Relaxed structures from a DFT study of (3-aminopropyl)triethoxysilane adsorbed on Ru(0001), with a quarter layer of O in hcp hollows (2×2)

They can include metastable forms and reference structures, such as a clean host or a free molecule. Learned potentials proposed many of the starting structures, and made any amorphous part.

A slab (C9H23NO10Ru112Si), relaxed in r2SCAN+rVV10 with the first 56 atoms held:
156
Lattice="14.2712 0 0 -7.1356 12.3592 0 0 0 31" pbc="T T F"
Ru 4.077 0.589 5
Ru 11.213 0.589 5
Ru -0.51 1.471 5
Ru 6.626 1.471 5
Ru 2.039 2.354 5
Ru 9.174 2.354 5
Ru 4.587 3.237 5
Ru 11.723 3.237 5
Ru 0 4.12 5
Ru 7.136 4.12 5
Ru 2.548 5.003 5
Ru 9.684 5.003 5
Ru -2.039 5.885 5
Ru 5.097 5.885 5
Ru 0.51 6.768 5
Ru 7.645 6.768 5
Ru -4.077 7.651 5
Ru 3.058 7.651 5
Ru -1.529 8.534 5
Ru 5.607 8.534 5
Ru 1.019 9.416 5
Ru 8.155 9.416 5
Ru -3.568 10.299 5
Ru 3.568 10.299 5
Ru -1.019 11.182 5
Ru 6.116 11.182 5
Ru -5.606 12.065 5
Ru 1.529 12.065 5
Ru 5.606 0.294 7.126
Ru 12.742 0.294 7.126
Ru 1.019 1.177 7.126
Ru 8.155 1.177 7.126
Ru 3.568 2.06 7.126
Ru 10.703 2.06 7.126
Ru -1.019 2.943 7.126
Ru 6.116 2.943 7.126
Ru 1.529 3.825 7.126
Ru 8.665 3.825 7.126
Ru 4.077 4.708 7.126
Ru 11.213 4.708 7.126
Ru -0.51 5.591 7.126
Ru 6.626 5.591 7.126
Ru 2.039 6.474 7.126
Ru 9.174 6.474 7.126
Ru -2.549 7.357 7.126
Ru 4.587 7.357 7.126
Ru 0 8.239 7.126
Ru 7.136 8.239 7.126
Ru -4.587 9.122 7.126
Ru 2.548 9.122 7.126
Ru -2.039 10.005 7.126
Ru 5.097 10.005 7.126
Ru 0.51 10.888 7.126
Ru 7.645 10.888 7.126
Ru -4.077 11.771 7.126
Ru 3.058 11.771 7.126
Ru 4.075 0.582 9.224
Ru 9.174 2.35 9.216
Ru 0.002 4.114 9.216
Ru 5.093 5.882 9.215
Ru -4.079 7.655 9.23
Ru 1.02 9.414 9.215
Ru 6.117 11.18 9.217
Ru 11.23 0.609 9.273
Ru 6.636 1.438 9.276
Ru -0.541 1.478 9.275
Ru 2.06 2.375 9.273
Ru 4.559 3.24 9.277
Ru 11.73 3.214 9.283
Ru 7.148 4.136 9.271
Ru 2.56 4.971 9.274
Ru 9.663 4.997 9.271
Ru -2.018 5.892 9.27
Ru 7.648 6.737 9.27
Ru 0.485 6.772 9.266
Ru 3.078 7.672 9.273
Ru -1.52 8.517 9.283
Ru 5.575 8.54 9.276
Ru 8.173 9.436 9.278
Ru -3.591 10.3 9.298
Ru 3.578 10.269 9.273
Ru -1.012 11.191 9.292
Ru -5.595 12.037 9.265
Ru 1.499 12.071 9.274
Ru 1.016 1.181 11.266
Ru 6.112 2.936 11.271
Ru 11.213 4.715 11.34
Ru -0.512 5.666 11.35
Ru 9.094 6.388 11.328
Ru 2.043 6.469 11.267
Ru -2.436 7.322 11.335
Ru -0.04 8.16 11.349
Ru 7.123 8.237 11.276
Ru -2.047 9.994 11.345
Ru 7.715 10.895 11.341
Ru 3.056 11.769 11.269
Ru 5.701 0.286 11.37
Ru 12.707 0.383 11.37
Ru 8.098 1.108 11.376
Ru 10.789 2.03 11.363
Ru 3.539 2.144 11.377
Ru -1.07 2.868 11.37
Ru 1.628 3.804 11.374
Ru 8.619 3.893 11.355
Ru 4.021 4.64 11.374
Ru 6.71 5.565 11.364
Ru 4.555 7.437 11.369
Ru 2.649 9.099 11.368
Ru -4.642 9.225 11.428
Ru 5.032 9.941 11.368
Ru 0.495 10.97 11.358
Ru -4.148 11.728 11.358
O 4.085 0.579 12.518
O 9.186 2.363 12.525
O 0.008 4.111 12.512
O 5.101 5.885 12.511
O -4.056 7.568 12.454
O 1.032 9.402 12.496
O 6.096 11.185 12.513
H 7.425 8.069 13.425
N 10.971 4.805 13.572
H 10.149 5.396 13.69
H -1.749 7.054 13.67
H -0.415 11.002 13.675
H 10.649 3.859 13.769
O -2.136 9.895 13.762
O -4.745 9.668 13.892
H 7.695 10.556 14.031
H -1.344 4.691 14.303
C 7.462 8.46 14.46
C 8.236 9.752 14.534
C -1.04 10.574 14.46
C -2.272 5.191 14.581
C -2.041 6.694 14.667
H 0.166 8.822 14.739
Si -3.367 9.316 14.733
H 6.432 8.617 14.784
H 10.107 7.073 14.937
H -1.461 11.407 15.024
H 7.908 7.663 15.058
C -3.209 7.518 15.234
H -1.153 6.845 15.286
C -0.24 9.641 15.331
H -4.332 11.866 15.332
H -2.588 4.812 15.56
H 8.38 10.043 15.578
H 0.602 10.194 15.755
O -3.419 10.166 16.127
H -0.834 9.248 16.16
C -3.785 11.55 16.227
H -3.188 7.489 16.329
H -2.87 12.148 16.273
H -5.532 11.198 17.45
C -4.602 11.767 17.48
H 2.284 0.465 17.583
H -4.038 11.455 18.359

A slab (C9H23NO10Ru112Si), relaxed in r2SCAN+rVV10 with the first 56 atoms held:
156
Lattice="14.2712 0 0 -7.1356 12.3592 0 0 0 31" pbc="T T F"
Ru 4.077 0.589 5
Ru 11.213 0.589 5
Ru -0.51 1.471 5
Ru 6.626 1.471 5
Ru 2.039 2.354 5
Ru 9.174 2.354 5
Ru 4.587 3.237 5
Ru 11.723 3.237 5
Ru 0 4.12 5
Ru 7.136 4.12 5
Ru 2.548 5.003 5
Ru 9.684 5.003 5
Ru -2.039 5.885 5
Ru 5.097 5.885 5
Ru 0.51 6.768 5
Ru 7.645 6.768 5
Ru -4.077 7.651 5
Ru 3.058 7.651 5
Ru -1.529 8.534 5
Ru 5.607 8.534 5
Ru 1.019 9.416 5
Ru 8.155 9.416 5
Ru -3.568 10.299 5
Ru 3.568 10.299 5
Ru -1.019 11.182 5
Ru 6.116 11.182 5
Ru -5.606 12.065 5
Ru 1.529 12.065 5
Ru 5.606 0.294 7.126
Ru 12.742 0.294 7.126
Ru 1.019 1.177 7.126
Ru 8.155 1.177 7.126
Ru 3.568 2.06 7.126
Ru 10.703 2.06 7.126
Ru -1.019 2.943 7.126
Ru 6.116 2.943 7.126
Ru 1.529 3.825 7.126
Ru 8.665 3.825 7.126
Ru 4.077 4.708 7.126
Ru 11.213 4.708 7.126
Ru -0.51 5.591 7.126
Ru 6.626 5.591 7.126
Ru 2.039 6.474 7.126
Ru 9.174 6.474 7.126
Ru -2.549 7.357 7.126
Ru 4.587 7.357 7.126
Ru 0 8.239 7.126
Ru 7.136 8.239 7.126
Ru -4.587 9.122 7.126
Ru 2.548 9.122 7.126
Ru -2.039 10.005 7.126
Ru 5.097 10.005 7.126
Ru 0.51 10.888 7.126
Ru 7.645 10.888 7.126
Ru -4.077 11.771 7.126
Ru 3.058 11.771 7.126
Ru 4.079 0.583 9.218
Ru 9.173 2.352 9.22
Ru 0 4.117 9.215
Ru 5.096 5.881 9.217
Ru -4.076 7.647 9.222
Ru 1.017 9.414 9.219
Ru 6.117 11.181 9.217
Ru 11.23 0.608 9.275
Ru 6.635 1.442 9.279
Ru -0.541 1.473 9.274
Ru 2.057 2.372 9.277
Ru 4.559 3.241 9.279
Ru 11.727 3.205 9.276
Ru 7.154 4.141 9.279
Ru 2.555 4.976 9.282
Ru 9.652 5.006 9.281
Ru -2.021 5.907 9.277
Ru 7.653 6.736 9.277
Ru 0.489 6.768 9.28
Ru 3.072 7.665 9.274
Ru -1.521 8.503 9.271
Ru 5.581 8.541 9.273
Ru 8.173 9.439 9.275
Ru -3.602 10.306 9.275
Ru 3.579 10.273 9.273
Ru -0.997 11.206 9.275
Ru -5.597 12.035 9.277
Ru 1.498 12.07 9.278
Ru 1.016 1.173 11.271
Ru 6.115 2.94 11.273
Ru 11.214 4.708 11.285
Ru 2.049 6.478 11.339
Ru 7.135 8.238 11.27
Ru -2.041 10.008 11.27
Ru 3.055 11.77 11.27
Ru 5.7 0.279 11.373
Ru 12.711 0.373 11.371
Ru 8.096 1.106 11.377
Ru 10.789 2.036 11.37
Ru 3.54 2.141 11.373
Ru -1.086 2.858 11.357
Ru 1.617 3.789 11.364
Ru 8.628 3.905 11.375
Ru 4.027 4.633 11.366
Ru 6.713 5.574 11.379
Ru -0.542 5.671 11.351
Ru 9.105 6.405 11.371
Ru -2.454 7.343 11.371
Ru 4.576 7.446 11.351
Ru -0.059 8.173 11.354
Ru 2.648 9.122 11.353
Ru -4.628 9.205 11.366
Ru 5.04 9.938 11.37
Ru 7.737 10.868 11.375
Ru 0.489 10.972 11.372
Ru -4.14 11.707 11.368
O 4.08 0.58 12.512
O 9.172 2.352 12.513
O -0.023 4.092 12.48
O 5.079 5.893 12.518
O -4.09 7.65 12.502
O 1.031 9.399 12.52
O 6.116 11.177 12.507
H -2.662 4.969 13.326
H -2.124 9.975 13.286
N 2.168 6.695 13.537
H 1.731 7.602 13.697
H 3.156 6.811 13.755
H 0.612 5.394 14.05
O -1.649 8.209 14.2
C -2.03 9.561 14.326
H 2.224 4.803 14.405
C -2.736 5.046 14.448
C 1.579 5.684 14.449
H 10.517 3.171 14.62
H 10.656 5.669 14.638
H -0.063 10.375 14.619
H -3.047 9.635 14.726
H 12.28 3.065 14.767
O -1.546 5.666 14.895
C 11.403 3.662 15.026
H -1.389 11.469 15.04
C -1.052 10.431 15.076
Si -1.319 7.185 15.448
H 0.856 8.246 15.549
H -4.03 7.798 15.561
C 1.409 6.169 15.881
C 0.444 7.355 16.038
H 11.32 3.712 16.114
H -0.986 10.125 16.124
H 2.383 6.432 16.308
H 1.037 5.316 16.457
C -3.722 7.664 16.606
O -2.296 7.562 16.699
H 10.114 6.723 16.96
H 0.384 7.624 17.098
H -3.776 9.761 17.095
H 8.984 8.896 17.413
C -4.199 8.82 17.453
H -3.896 8.681 18.491

A slab (C9H23NO10Ru112Si), relaxed in r2SCAN+rVV10 with the first 56 atoms held:
156
Lattice="14.2712 0 0 -7.1356 12.3592 0 0 0 31" pbc="T T F"
Ru 4.077 0.589 5
Ru 11.213 0.589 5
Ru -0.51 1.471 5
Ru 6.626 1.471 5
Ru 2.039 2.354 5
Ru 9.174 2.354 5
Ru 4.587 3.237 5
Ru 11.723 3.237 5
Ru 0 4.12 5
Ru 7.136 4.12 5
Ru 2.548 5.003 5
Ru 9.684 5.003 5
Ru -2.039 5.885 5
Ru 5.097 5.885 5
Ru 0.51 6.768 5
Ru 7.645 6.768 5
Ru -4.077 7.651 5
Ru 3.058 7.651 5
Ru -1.529 8.534 5
Ru 5.607 8.534 5
Ru 1.019 9.416 5
Ru 8.155 9.416 5
Ru -3.568 10.299 5
Ru 3.568 10.299 5
Ru -1.019 11.182 5
Ru 6.116 11.182 5
Ru -5.606 12.065 5
Ru 1.529 12.065 5
Ru 5.606 0.294 7.126
Ru 12.742 0.294 7.126
Ru 1.019 1.177 7.126
Ru 8.155 1.177 7.126
Ru 3.568 2.06 7.126
Ru 10.703 2.06 7.126
Ru -1.019 2.943 7.126
Ru 6.116 2.943 7.126
Ru 1.529 3.825 7.126
Ru 8.665 3.825 7.126
Ru 4.077 4.708 7.126
Ru 11.213 4.708 7.126
Ru -0.51 5.591 7.126
Ru 6.626 5.591 7.126
Ru 2.039 6.474 7.126
Ru 9.174 6.474 7.126
Ru -2.549 7.357 7.126
Ru 4.587 7.357 7.126
Ru 0 8.239 7.126
Ru 7.136 8.239 7.126
Ru -4.587 9.122 7.126
Ru 2.548 9.122 7.126
Ru -2.039 10.005 7.126
Ru 5.097 10.005 7.126
Ru 0.51 10.888 7.126
Ru 7.645 10.888 7.126
Ru -4.077 11.771 7.126
Ru 3.058 11.771 7.126
Ru 4.077 0.586 9.22
Ru 9.174 2.349 9.217
Ru 0.001 4.116 9.218
Ru 5.097 5.884 9.217
Ru -4.076 7.649 9.217
Ru 1.017 9.413 9.218
Ru 6.116 11.18 9.215
Ru 11.229 0.611 9.274
Ru 6.636 1.439 9.276
Ru -0.539 1.48 9.278
Ru 2.057 2.374 9.282
Ru 4.557 3.243 9.278
Ru 11.733 3.207 9.274
Ru 7.154 4.136 9.273
Ru 2.559 4.972 9.277
Ru 9.656 5.002 9.272
Ru -2.019 5.906 9.276
Ru 7.651 6.744 9.274
Ru 0.481 6.772 9.278
Ru 3.075 7.67 9.278
Ru -1.519 8.498 9.274
Ru 5.583 8.538 9.282
Ru 8.167 9.433 9.282
Ru -3.597 10.306 9.275
Ru 3.575 10.269 9.277
Ru -0.998 11.205 9.274
Ru -5.596 12.036 9.284
Ru 1.5 12.069 9.278
Ru 1.015 1.177 11.3
Ru 6.115 2.939 11.271
Ru 11.212 4.706 11.27
Ru 9.129 6.389 11.348
Ru 2.037 6.471 11.273
Ru 7.137 8.227 11.336
Ru -2.034 9.999 11.274
Ru 3.055 11.769 11.271
Ru 5.704 0.282 11.368
Ru 12.698 0.387 11.356
Ru 8.097 1.109 11.374
Ru 10.792 2.044 11.372
Ru 3.547 2.149 11.37
Ru -1.083 2.883 11.366
Ru 1.625 3.817 11.369
Ru 8.636 3.906 11.369
Ru 4.023 4.643 11.378
Ru 6.715 5.553 11.354
Ru -0.54 5.675 11.375
Ru -2.462 7.327 11.371
Ru 4.548 7.436 11.366
Ru -0.054 8.166 11.368
Ru 2.638 9.102 11.375
Ru -4.611 9.207 11.358
Ru 5.026 9.945 11.363
Ru 7.737 10.871 11.356
Ru 0.486 10.972 11.367
Ru -4.13 11.697 11.369
O 4.084 0.588 12.504
O 9.172 2.353 12.507
O 0.005 4.116 12.507
O 5.117 5.894 12.519
O -4.097 7.646 12.519
O 1.012 9.414 12.511
O 6.105 11.205 12.482
H 0.863 0.596 13.317
H -1.875 9.976 13.287
N 7.273 8.029 13.528
H 8.245 7.756 13.671
H 6.707 7.215 13.767
H 1.079 2.253 14.037
H 7.428 10.043 14.073
C 0.875 1.204 14.254
C 6.942 9.143 14.447
H 5.865 9.31 14.379
C -2.152 9.996 14.377
H -2.515 7.878 14.47
O -3.489 10.418 14.452
H 2.905 0.651 14.66
H -0.129 1.11 14.672
H -0.837 8.356 14.776
H -1.484 10.758 14.797
C -1.881 8.626 14.95
C 1.93 0.615 15.158
H 9.356 8.078 15.463
O -5.55 11.626 15.482
Si -4.459 10.449 15.778
C 7.372 8.882 15.883
H -2.068 8.618 16.027
H 1.989 1.196 16.086
C 8.895 8.856 16.084
H 6.932 7.939 16.23
H -2.45 12.291 16.254
H 6.936 9.673 16.499
H 9.118 8.563 17.114
O -3.541 10.727 17.102
H -0.855 10.637 17.239
C -2.647 11.836 17.233
H 4.004 0.235 17.856
C -1.355 11.375 17.869
H -0.679 12.22 18.01
H -1.553 10.92 18.84

A slab (C9H23NO10Ru112Si), relaxed in r2SCAN+rVV10 with the first 56 atoms held:
156
Lattice="14.2712 0 0 -7.1356 12.3592 0 0 0 31" pbc="T T F"
Ru 4.077 0.589 5
Ru 11.213 0.589 5
Ru -0.51 1.471 5
Ru 6.626 1.471 5
Ru 2.039 2.354 5
Ru 9.174 2.354 5
Ru 4.587 3.237 5
Ru 11.723 3.237 5
Ru 0 4.12 5
Ru 7.136 4.12 5
Ru 2.548 5.003 5
Ru 9.684 5.003 5
Ru -2.039 5.885 5
Ru 5.097 5.885 5
Ru 0.51 6.768 5
Ru 7.645 6.768 5
Ru -4.077 7.651 5
Ru 3.058 7.651 5
Ru -1.529 8.534 5
Ru 5.607 8.534 5
Ru 1.019 9.416 5
Ru 8.155 9.416 5
Ru -3.568 10.299 5
Ru 3.568 10.299 5
Ru -1.019 11.182 5
Ru 6.116 11.182 5
Ru -5.606 12.065 5
Ru 1.529 12.065 5
Ru 5.606 0.294 7.126
Ru 12.742 0.294 7.126
Ru 1.019 1.177 7.126
Ru 8.155 1.177 7.126
Ru 3.568 2.06 7.126
Ru 10.703 2.06 7.126
Ru -1.019 2.943 7.126
Ru 6.116 2.943 7.126
Ru 1.529 3.825 7.126
Ru 8.665 3.825 7.126
Ru 4.077 4.708 7.126
Ru 11.213 4.708 7.126
Ru -0.51 5.591 7.126
Ru 6.626 5.591 7.126
Ru 2.039 6.474 7.126
Ru 9.174 6.474 7.126
Ru -2.549 7.357 7.126
Ru 4.587 7.357 7.126
Ru 0 8.239 7.126
Ru 7.136 8.239 7.126
Ru -4.587 9.122 7.126
Ru 2.548 9.122 7.126
Ru -2.039 10.005 7.126
Ru 5.097 10.005 7.126
Ru 0.51 10.888 7.126
Ru 7.645 10.888 7.126
Ru -4.077 11.771 7.126
Ru 3.058 11.771 7.126
Ru 4.077 0.584 9.217
Ru 9.175 2.352 9.218
Ru 0.001 4.117 9.218
Ru 5.098 5.881 9.215
Ru -4.08 7.648 9.217
Ru 1.019 9.414 9.214
Ru 6.116 11.181 9.217
Ru 11.233 0.61 9.277
Ru 6.636 1.442 9.276
Ru -0.54 1.476 9.277
Ru 2.057 2.374 9.277
Ru 4.559 3.24 9.276
Ru 11.731 3.205 9.277
Ru 7.155 4.141 9.277
Ru 2.554 4.977 9.28
Ru 9.654 5.007 9.278
Ru -2.024 5.904 9.276
Ru 7.654 6.736 9.278
Ru 0.487 6.768 9.276
Ru 3.072 7.665 9.278
Ru -1.525 8.505 9.279
Ru 5.581 8.54 9.276
Ru 8.175 9.437 9.278
Ru -3.597 10.303 9.282
Ru 3.58 10.269 9.274
Ru -1.004 11.203 9.279
Ru -5.597 12.034 9.277
Ru 1.497 12.073 9.275
Ru 1.017 1.174 11.272
Ru 6.116 2.942 11.271
Ru 11.209 4.703 11.272
Ru 2.04 6.475 11.336
Ru -0.063 8.169 11.347
Ru 7.137 8.235 11.272
Ru -2.041 10.003 11.297
Ru 3.056 11.77 11.282
Ru 5.699 0.286 11.367
Ru 12.719 0.378 11.369
Ru 8.093 1.115 11.367
Ru 10.796 2.046 11.372
Ru 3.54 2.143 11.372
Ru -1.08 2.871 11.373
Ru 1.619 3.793 11.368
Ru 8.634 3.907 11.376
Ru 4.031 4.632 11.358
Ru 6.716 5.572 11.379
Ru -0.55 5.664 11.359
Ru 9.115 6.404 11.375
Ru -2.459 7.327 11.365
Ru 4.575 7.441 11.355
Ru 2.647 9.112 11.352
Ru -4.622 9.203 11.371
Ru 5.046 9.932 11.365
Ru 7.74 10.868 11.374
Ru 0.479 10.975 11.356
Ru -4.143 11.708 11.367
O 4.079 0.583 12.509
O 9.177 2.345 12.512
O 0.005 4.111 12.508
O 5.084 5.885 12.516
O -4.072 7.65 12.506
O 1.019 9.411 12.48
O 6.117 11.176 12.504
H 3.113 11.628 13.303
H -1.714 9.547 13.431
N 2.19 6.566 13.541
H 2.79 7.374 13.709
H 2.74 5.753 13.816
H -2.6 11.014 14.014
H 0.433 7.555 14.069
H 0.367 5.795 14.202
H -0.123 11.284 14.189
C -1.96 10.183 14.311
C 0.984 6.673 14.396
C 2.95 11.607 14.42
H 2.067 12.228 14.604
H 11.502 0.823 14.722
O 2.727 10.258 14.756
H 5.053 11.552 14.834
C -0.68 10.691 14.928
H -2.513 9.532 14.991
C 4.185 12.165 15.079
O 0.11 9.589 15.37
H -0.906 11.347 15.778
C 1.302 6.778 15.883
H 3.215 7.824 15.871
Si 1.666 9.688 15.861
H 1.756 5.838 16.22
H 4.044 12.184 16.16
C 2.207 7.954 16.282
H 0.342 6.861 16.401
O 1.772 10.755 17.098
H 2.352 7.926 17.367
H 7.399 0.46 17.859
H -0.091 10.344 17.921
C 0.873 10.784 18.204
C 0.691 12.214 18.66
H 8.787 0.288 18.94
H 1.29 10.174 19.014
H 0.024 12.259 19.522

A slab (O7Ru112), relaxed in r2SCAN+rVV10 with the first 56 atoms held:
119
Lattice="14.2712 0 0 -7.1356 12.3592 0 0 0 24" pbc="T T F"
Ru 4.077 0.589 5
Ru 11.213 0.589 5
Ru -0.51 1.471 5
Ru 6.626 1.471 5
Ru 2.039 2.354 5
Ru 9.174 2.354 5
Ru 4.587 3.237 5
Ru 11.723 3.237 5
Ru 0 4.12 5
Ru 7.136 4.12 5
Ru 2.548 5.003 5
Ru 9.684 5.003 5
Ru -2.039 5.885 5
Ru 5.097 5.885 5
Ru 0.51 6.768 5
Ru 7.645 6.768 5
Ru -4.077 7.651 5
Ru 3.058 7.651 5
Ru -1.529 8.534 5
Ru 5.607 8.534 5
Ru 1.019 9.416 5
Ru 8.155 9.416 5
Ru -3.568 10.299 5
Ru 3.568 10.299 5
Ru -1.019 11.182 5
Ru 6.116 11.182 5
Ru -5.606 12.065 5
Ru 1.529 12.065 5
Ru 5.606 0.294 7.126
Ru 12.742 0.294 7.126
Ru 1.019 1.177 7.126
Ru 8.155 1.177 7.126
Ru 3.568 2.06 7.126
Ru 10.703 2.06 7.126
Ru -1.019 2.943 7.126
Ru 6.116 2.943 7.126
Ru 1.529 3.825 7.126
Ru 8.665 3.825 7.126
Ru 4.077 4.708 7.126
Ru 11.213 4.708 7.126
Ru -0.51 5.591 7.126
Ru 6.626 5.591 7.126
Ru 2.039 6.474 7.126
Ru 9.174 6.474 7.126
Ru -2.549 7.357 7.126
Ru 4.587 7.357 7.126
Ru 0 8.239 7.126
Ru 7.136 8.239 7.126
Ru -4.587 9.122 7.126
Ru 2.548 9.122 7.126
Ru -2.039 10.005 7.126
Ru 5.097 10.005 7.126
Ru 0.51 10.888 7.126
Ru 7.645 10.888 7.126
Ru -4.077 11.771 7.126
Ru 3.058 11.771 7.126
Ru 4.077 0.586 9.219
Ru 9.174 2.351 9.219
Ru 0 4.117 9.219
Ru 5.096 5.882 9.218
Ru -4.078 7.648 9.219
Ru 1.019 9.414 9.219
Ru 6.116 11.179 9.219
Ru 11.231 0.609 9.277
Ru 6.635 1.441 9.277
Ru -0.54 1.476 9.278
Ru 2.057 2.374 9.278
Ru 4.557 3.242 9.278
Ru 11.732 3.206 9.278
Ru 7.154 4.14 9.277
Ru 2.557 4.972 9.278
Ru 9.654 5.007 9.278
Ru -2.021 5.906 9.277
Ru 7.654 6.737 9.278
Ru 0.48 6.773 9.278
Ru 3.076 7.671 9.277
Ru -1.52 8.503 9.277
Ru 5.577 8.538 9.278
Ru 8.173 9.437 9.277
Ru -3.598 10.304 9.278
Ru 3.577 10.269 9.277
Ru -1.001 11.203 9.277
Ru -5.598 12.034 9.277
Ru 1.499 12.07 9.278
Ru 1.018 1.174 11.273
Ru 6.114 2.94 11.273
Ru 11.211 4.706 11.273
Ru 2.037 6.471 11.273
Ru 7.134 8.237 11.273
Ru -2.041 10.002 11.273
Ru 3.056 11.768 11.273
Ru 5.7 0.275 11.373
Ru 12.712 0.378 11.371
Ru 8.096 1.108 11.371
Ru 10.797 2.04 11.373
Ru 3.538 2.143 11.371
Ru -1.078 2.873 11.371
Ru 1.622 3.806 11.373
Ru 8.634 3.909 11.371
Ru 4.019 4.639 11.371
Ru 6.719 5.572 11.373
Ru -0.54 5.675 11.371
Ru 9.115 6.404 11.371
Ru -2.455 7.337 11.373
Ru 4.557 7.44 11.371
Ru -0.059 8.17 11.371
Ru 2.642 9.103 11.373
Ru -4.617 9.206 11.371
Ru 5.038 9.936 11.371
Ru 7.738 10.869 11.373
Ru 0.479 10.971 11.371
Ru -4.136 11.701 11.371
O 4.078 0.586 12.499
O 9.175 2.352 12.499
O 0 4.117 12.499
O 5.098 5.883 12.499
O -4.077 7.649 12.499
O 1.02 9.414 12.499
O 6.117 11.18 12.499

The free adsorbate (C9H23NO3Si), relaxed in r2SCAN+rVV10:
37
C9H23NO3Si
N -0.406 -4.027 -0.146
C 0.854 -3.432 -0.598
C 0.668 -1.959 -0.936
C 0.232 -1.112 0.264
Si -0.014 0.681 -0.144
O -0.435 1.394 1.272
C -0.756 2.782 1.352
C -1.128 3.121 2.777
O 1.307 1.386 -0.793
C 2.487 1.667 -0.047
C 3.56 0.631 -0.306
O -1.152 0.913 -1.29
C -2.529 0.604 -1.079
C -2.911 -0.699 -1.747
H -0.311 -5.032 -0.073
H -0.633 -3.697 0.784
H 1.67 -3.531 0.136
H 1.167 -3.968 -1.498
H 1.608 -1.57 -1.339
H -0.074 -1.877 -1.735
H 0.961 -1.198 1.08
H -0.717 -1.483 0.669
H 0.104 3.379 1.026
H -1.586 3.008 0.672
H -0.298 2.903 3.45
H -1.989 2.533 3.095
H -1.378 4.179 2.864
H 2.258 1.722 1.025
H 2.834 2.656 -0.359
H 3.768 0.561 -1.374
H 3.249 -0.353 0.049
H 4.483 0.903 0.211
H -2.751 0.565 -0.004
H -3.107 1.431 -1.5
H -2.664 -0.664 -2.809
H -3.984 -0.872 -1.648
H -2.387 -1.545 -1.301

A slab (C9H23NO10Ru112Si), relaxed in rev-vdW-DF2 with the first 56 atoms held:
156
Lattice="14.3468 0 0 -7.1734 12.4247 0 0 0 31.1643" pbc="T T F"
Ru 4.099 0.592 5.027
Ru 11.272 0.592 5.027
Ru -0.513 1.479 5.027
Ru 6.661 1.479 5.027
Ru 2.05 2.366 5.027
Ru 9.223 2.366 5.027
Ru 4.611 3.254 5.027
Ru 11.785 3.254 5.027
Ru 0 4.142 5.027
Ru 7.174 4.142 5.027
Ru 2.562 5.029 5.027
Ru 9.735 5.029 5.027
Ru -2.05 5.916 5.027
Ru 5.124 5.916 5.027
Ru 0.513 6.804 5.027
Ru 7.686 6.804 5.027
Ru -4.099 7.692 5.027
Ru 3.074 7.692 5.027
Ru -1.537 8.579 5.027
Ru 5.637 8.579 5.027
Ru 1.024 9.466 5.027
Ru 8.198 9.466 5.027
Ru -3.587 10.354 5.027
Ru 3.587 10.354 5.027
Ru -1.024 11.241 5.027
Ru 6.148 11.241 5.027
Ru -5.636 12.129 5.027
Ru 1.537 12.129 5.027
Ru 5.636 0.296 7.164
Ru 12.809 0.296 7.164
Ru 1.024 1.183 7.164
Ru 8.198 1.183 7.164
Ru 3.587 2.071 7.164
Ru 10.76 2.071 7.164
Ru -1.024 2.959 7.164
Ru 6.148 2.959 7.164
Ru 1.537 3.845 7.164
Ru 8.711 3.845 7.164
Ru 4.099 4.733 7.164
Ru 11.272 4.733 7.164
Ru -0.513 5.621 7.164
Ru 6.661 5.621 7.164
Ru 2.05 6.508 7.164
Ru 9.223 6.508 7.164
Ru -2.562 7.396 7.164
Ru 4.611 7.396 7.164
Ru 0 8.283 7.164
Ru 7.174 8.283 7.164
Ru -4.611 9.17 7.164
Ru 2.561 9.17 7.164
Ru -2.05 10.058 7.164
Ru 5.124 10.058 7.164
Ru 0.513 10.946 7.164
Ru 7.686 10.946 7.164
Ru -4.099 11.833 7.164
Ru 3.074 11.833 7.164
Ru 4.098 0.586 9.274
Ru 11.289 0.611 9.32
Ru 6.67 1.448 9.323
Ru -0.542 1.485 9.323
Ru 2.069 2.386 9.32
Ru 9.223 2.363 9.267
Ru 11.791 3.233 9.33
Ru 4.584 3.257 9.323
Ru 0.001 4.136 9.266
Ru 7.186 4.157 9.319
Ru 2.573 5 9.321
Ru 9.716 5.025 9.321
Ru -2.031 5.924 9.319
Ru 5.12 5.913 9.267
Ru 0.489 6.808 9.314
Ru 7.688 6.775 9.317
Ru -4.1 7.696 9.277
Ru 3.093 7.711 9.32
Ru -1.529 8.564 9.331
Ru 5.607 8.584 9.323
Ru 1.025 9.465 9.266
Ru 8.216 9.485 9.324
Ru 3.596 10.326 9.32
Ru -3.608 10.356 9.344
Ru -1.018 11.249 9.34
Ru 6.148 11.239 9.267
Ru -5.625 12.103 9.314
Ru 1.508 12.134 9.321
Ru 1.022 1.187 11.33
Ru 6.145 2.953 11.333
Ru 2.053 6.504 11.329
Ru 7.163 8.281 11.337
Ru 3.072 11.832 11.332
Ru 5.727 0.289 11.429
Ru 12.777 0.381 11.43
Ru 8.143 1.117 11.435
Ru 10.844 2.04 11.421
Ru 3.558 2.153 11.435
Ru -1.073 2.885 11.428
Ru 1.633 3.825 11.432
Ru 8.665 3.913 11.415
Ru 4.044 4.667 11.432
Ru 11.273 4.74 11.407
Ru 6.743 5.597 11.424
Ru -0.515 5.694 11.407
Ru 9.144 6.43 11.391
Ru -2.457 7.366 11.396
Ru 4.58 7.475 11.428
Ru -0.041 8.206 11.409
Ru 2.66 9.148 11.428
Ru -2.059 10.047 11.409
Ru 5.061 9.996 11.427
Ru 7.757 10.949 11.404
Ru 0.498 11.027 11.418
Ru -4.168 11.789 11.42
Ru -4.665 9.271 11.469
O -4.087 7.629 12.523
O 4.105 0.584 12.582
O 9.235 2.376 12.592
O 0.008 4.134 12.578
O 5.127 5.916 12.577
O 1.036 9.451 12.561
O 6.135 11.243 12.579
N 11.041 4.809 13.644
H 7.438 8.184 13.574
H -1.768 7.081 13.741
H 10.728 3.849 13.838
H 10.204 5.394 13.77
H -0.437 11.08 13.753
O -2.137 9.931 13.893
O -4.758 9.757 14.072
H 7.747 10.643 14.197
H -1.333 4.705 14.37
C 7.515 8.538 14.628
C -1.045 10.651 14.563
C -2.272 5.201 14.653
C -2.053 6.71 14.746
C 8.292 9.835 14.709
H 0.218 8.925 14.862
Si -3.37 9.344 14.882
H 10.156 7.086 14.977
H 6.489 8.686 14.997
H -1.475 11.496 15.118
H 7.985 7.722 15.197
C -3.234 7.517 15.316
H -1.158 6.873 15.368
C -0.201 9.757 15.444
H -2.584 4.81 15.638
H -4.227 11.924 15.652
H 8.424 10.13 15.763
H 0.642 10.345 15.84
H -0.771 9.367 16.301
O -3.369 10.133 16.328
H -3.239 7.448 16.418
C -3.69 11.521 16.529
H -2.747 12.086 16.623
H -5.466 11.143 17.723
C -4.508 11.677 17.796
H 2.453 0.316 17.977
H -3.957 11.279 18.659
